Relaxed structures: C2/c Cs2PaF7(001) on Fm-3m NdN(100)

1 cell of Cs2PaF7(001) on 4 of NdN(100), with [010] along [011]; the film is strained by +1.4% and +0.7% in the plane and +0.0% along its normal. The learned potential PET-MAD placed the film on the substrate, for up to three pairs of terminations. DFT then relaxed up to 6 Å on each side of the interface, with the rest of the substrate held and the rest of the film rigid, and the same atoms of each slab alone.

The interface (12 Cs, 42 F, 36 N, 36 Nd and 6 Pa atoms), relaxed in r2SCAN+rVV10:
132
Lattice="-7.2753 0 0 -3.6376 -7.2753 0 0 0 57.6" pbc="T T F"
Nd -10.912 -7.274 6.994
Nd -7.274 -7.274 6.994
Nd -7.274 -3.636 6.994
Nd -3.636 -3.636 6.994
N -9.097 -5.463 7.112
N -5.459 -5.463 7.112
N -5.459 -1.825 7.112
N -1.821 -1.825 7.112
N -7.277 -7.273 9.487
N -3.639 -7.273 9.487
N -7.277 -3.635 9.487
N -3.639 -3.635 9.487
Nd -9.093 -5.457 9.589
Nd -5.455 -5.457 9.589
Nd -5.455 -1.819 9.589
Nd -1.817 -1.819 9.589
N -9.094 -5.457 12.25
N -5.457 -5.457 12.25
Nd -7.275 -3.638 12.25
Nd -3.638 -3.638 12.25
N -5.457 -1.819 12.25
N -1.819 -1.819 12.25
Nd -3.638 0 12.25
Nd 0 0 12.25
Nd -9.094 -5.457 14.822
Nd -5.457 -5.457 14.822
N -7.275 -3.638 14.822
N -3.638 -3.638 14.822
Nd -5.457 -1.819 14.822
Nd -1.819 -1.819 14.822
N -3.638 0 14.822
N 0 0 14.822
N -9.094 -5.457 17.394
N -5.457 -5.457 17.394
Nd -7.275 -3.638 17.394
Nd -3.638 -3.638 17.394
N -5.457 -1.819 17.394
N -1.819 -1.819 17.394
Nd -3.638 0 17.394
Nd 0 0 17.394
Nd -9.094 -5.457 19.967
Nd -5.457 -5.457 19.967
N -7.275 -3.638 19.967
N -3.638 -3.638 19.967
Nd -5.457 -1.819 19.967
Nd -1.819 -1.819 19.967
N -3.638 0 19.967
N 0 0 19.967
N -9.094 -5.457 22.539
N -5.457 -5.457 22.539
Nd -7.275 -3.638 22.539
Nd -3.638 -3.638 22.539
N -5.457 -1.819 22.539
N -1.819 -1.819 22.539
Nd -3.638 0 22.539
Nd 0 0 22.539
N -10.898 -7.273 25.132
Nd -9.09 -5.465 25.146
Nd -5.468 -5.459 25.131
N -3.625 -3.635 25.139
Nd -5.46 -1.811 25.147
Nd -1.823 -1.817 25.137
N -7.279 -7.272 25.152
N -7.275 -3.639 25.152
N -5.424 -5.443 27.538
N -1.771 -1.769 27.55
N -9.042 -5.455 27.574
N -5.41 -1.845 27.596
Nd -7.274 -7.264 27.741
Nd -3.666 -7.271 27.685
Nd -7.291 -3.651 27.702
Nd -3.647 -3.644 27.651
F -10.408 -6.917 30.046
F -2.901 -3.756 29.994
F -7.491 -4.22 30.215
F -7.701 -6.921 30.311
Cs -5.37 -2.352 30.892
Pa -9.167 -5.379 31.111
F -3.913 -5.17 31.873
Cs -1.646 -0.656 31.993
F -8.958 -3.691 32.447
F -9.633 -7.194 32.495
F -7.728 -5.855 33.042
F -4.116 -1.648 33.342
Cs -5.369 -4.357 34.099
F -6.573 -1.501 34.471
F -6.319 -7.269 34.721
Pa -4.915 -0.113 34.701
F -10.141 -5.901 34.851
Cs -1.69 -3.131 35.631
F -4.244 -1.798 35.976
F -7.922 -5.996 36.295
F -6.151 -3.658 36.63
F -6.201 -0.574 36.952
Cs -5.114 -6.514 37.297
F -3.76 -3.635 37.909
F -7.75 -2.309 38.187
Pa -5.503 -2.312 38.187
F -3.765 -0.983 38.469
Cs -8.754 -5.387 39.074
F -6.201 -4.051 39.42
F -6.153 -0.967 39.746
F -4.292 -5.909 40.076
F -4.244 -2.823 40.403
Cs -1.692 -1.491 40.742
F -6.681 -5.892 41.348
Pa -4.941 -4.563 41.633
F -2.693 -4.569 41.633
F -6.673 -3.226 41.922
Cs -5.327 -0.358 42.528
F -4.244 -6.301 42.873
F -4.284 -3.223 43.192
F -2.513 -0.885 43.528
F -6.201 -5.076 43.85
Cs -8.752 -3.742 44.194
F -7.417 -0.846 44.849
Pa -5.53 -6.825 45.129
F -7.748 -6.87 45.163
F -3.862 -5.443 45.449
Cs -5.184 -2.635 45.994
F -2.478 -1.484 46.188
F -6.211 -5.467 46.699
F -8.094 -3.366 47
F -0.812 -0.024 47.436
Cs -9.07 -6.174 47.738
F -3.239 -3.292 48.404
Pa -1.466 -1.95 48.521
F -6.561 -1.877 48.574
F -3.217 -0.627 48.654
Cs -5.512 -4.957 49.462
F -8.279 -3.632 49.815
F -1.201 -0.746 50.267

The strained slab of C2/c Cs2PaF7(001) alone (12 Cs, 42 F and 6 Pa atoms), relaxed in r2SCAN+rVV10:
60
Lattice="-7.2753 0 0 -3.6376 -7.2753 0 0 0 34.56" pbc="T T F"
F -9.172 -6.249 7.035
F -2.044 -3.416 7.385
Cs -4.74 -2.042 7.768
F -7.113 -6.323 8.583
F -3.755 -5.146 8.703
Pa -8.856 -5.031 8.737
F -7.136 -3.647 8.865
Cs -1.263 -0.793 9.476
F -9.493 -6.965 9.845
F -2.298 -3.553 10.159
F -4.169 -1.499 10.564
F -7.934 -5.428 10.989
Cs -5.2 -4.303 11.183
F -6.531 -1.481 11.782
F -2.668 -0.012 11.997
Pa -4.878 -0.105 12.068
F -10.224 -6.059 12.336
Cs -1.623 -3.177 12.979
F -4.178 -1.844 13.323
F -7.855 -6.042 13.643
F -6.085 -3.704 13.978
F -6.135 -0.62 14.3
Cs -5.048 -6.561 14.645
F -3.693 -3.681 15.257
F -7.683 -2.355 15.534
Pa -5.436 -2.358 15.535
F -3.699 -1.03 15.817
Cs -8.687 -5.433 16.421
F -6.135 -4.097 16.768
F -6.087 -1.013 17.094
F -4.225 -5.955 17.424
F -4.177 -2.869 17.75
Cs -1.626 -1.537 18.089
F -6.614 -5.938 18.695
Pa -4.874 -4.609 18.981
F -2.627 -4.615 18.98
F -6.607 -3.272 19.27
Cs -5.261 -0.404 19.876
F -4.178 -6.347 20.221
F -4.218 -3.269 20.54
F -2.447 -0.932 20.876
F -6.135 -5.122 21.197
Cs -8.686 -3.788 21.542
F -7.35 -0.892 22.197
F -7.681 -6.916 22.511
Pa -5.464 -6.872 22.477
F -3.796 -5.49 22.797
Cs -5.117 -2.682 23.341
F -2.412 -1.531 23.535
F -6.145 -5.513 24.047
F -8.027 -3.412 24.348
F -0.746 -0.07 24.784
Cs -9.003 -6.22 25.086
F -3.173 -3.338 25.752
Pa -1.4 -1.996 25.868
F -6.495 -1.923 25.921
F -3.15 -0.674 26.002
Cs -5.446 -5.003 26.809
F -8.212 -3.678 27.163
F -1.134 -0.792 27.615
